Relaxed structures: BaSrIn2Al2Te8

In BaSrIn2Al2Te8, every Ba atom was replaced by Ca or Pb. Each began in the structure of BaSrIn2Al2Te8, and the atoms and the lattice relaxed within its symmetry.

BaSrIn2Al2Te8 (P422), relaxed in r2SCAN (VASP):
{"group": "P422", "cell": {"a": 8.57, "c": 7.053}, "sites": [["Al", "2e", 0, 0.5, 0], ["Ba", "1c", 0.5, 0.5, 0], ["In", "2f", 0, 0.5, 0.5], ["Sr", "1a", 0, 0, 0], ["Te", "8p", 0.1678, 0.3239, 0.2322]]}

SrCaIn2Al2Te8 (P422), relaxed in PBEsol (GPAW):
{"group": "P422", "cell": {"a": 8.129, "c": 6.939}, "sites": [["Al", "2e", 0, 0.5, 0], ["Ca", "1c", 0.5, 0.5, 0], ["In", "2f", 0, 0.5, 0.5], ["Sr", "1a", 0, 0, 0], ["Te", "8p", 0.1871, 0.3214, 0.2318]]}

SrPbIn2Al2Te8 (P422), relaxed in PBEsol (GPAW):
{"group": "P422", "cell": {"a": 8.161, "c": 6.952}, "sites": [["Al", "2e", 0, 0.5, 0], ["In", "2f", 0, 0.5, 0.5], ["Pb", "1c", 0.5, 0.5, 0], ["Sr", "1a", 0, 0, 0], ["Te", "8p", 0.1853, 0.3211, 0.232]]}

SrPbIn2Al2Te8 (P422), relaxed in OFR2 (VASP):
{"group": "P422", "cell": {"a": 8.211, "c": 6.994}, "sites": [["Al", "2e", 0, 0.5, 0], ["In", "2f", 0, 0.5, 0.5], ["Pb", "1c", 0.5, 0.5, 0], ["Sr", "1a", 0, 0, 0], ["Te", "8p", 0.1825, 0.3231, 0.2315]]}

SrPbIn2Al2Te8 (P422), relaxed in HSE06 (VASP):
{"group": "P422", "cell": {"a": 8.322, "c": 7.037}, "sites": [["Al", "2e", 0, 0.5, 0], ["In", "2f", 0, 0.5, 0.5], ["Pb", "1c", 0.5, 0.5, 0], ["Sr", "1a", 0, 0, 0], ["Te", "8p", 0.1794, 0.3261, 0.2304]]}
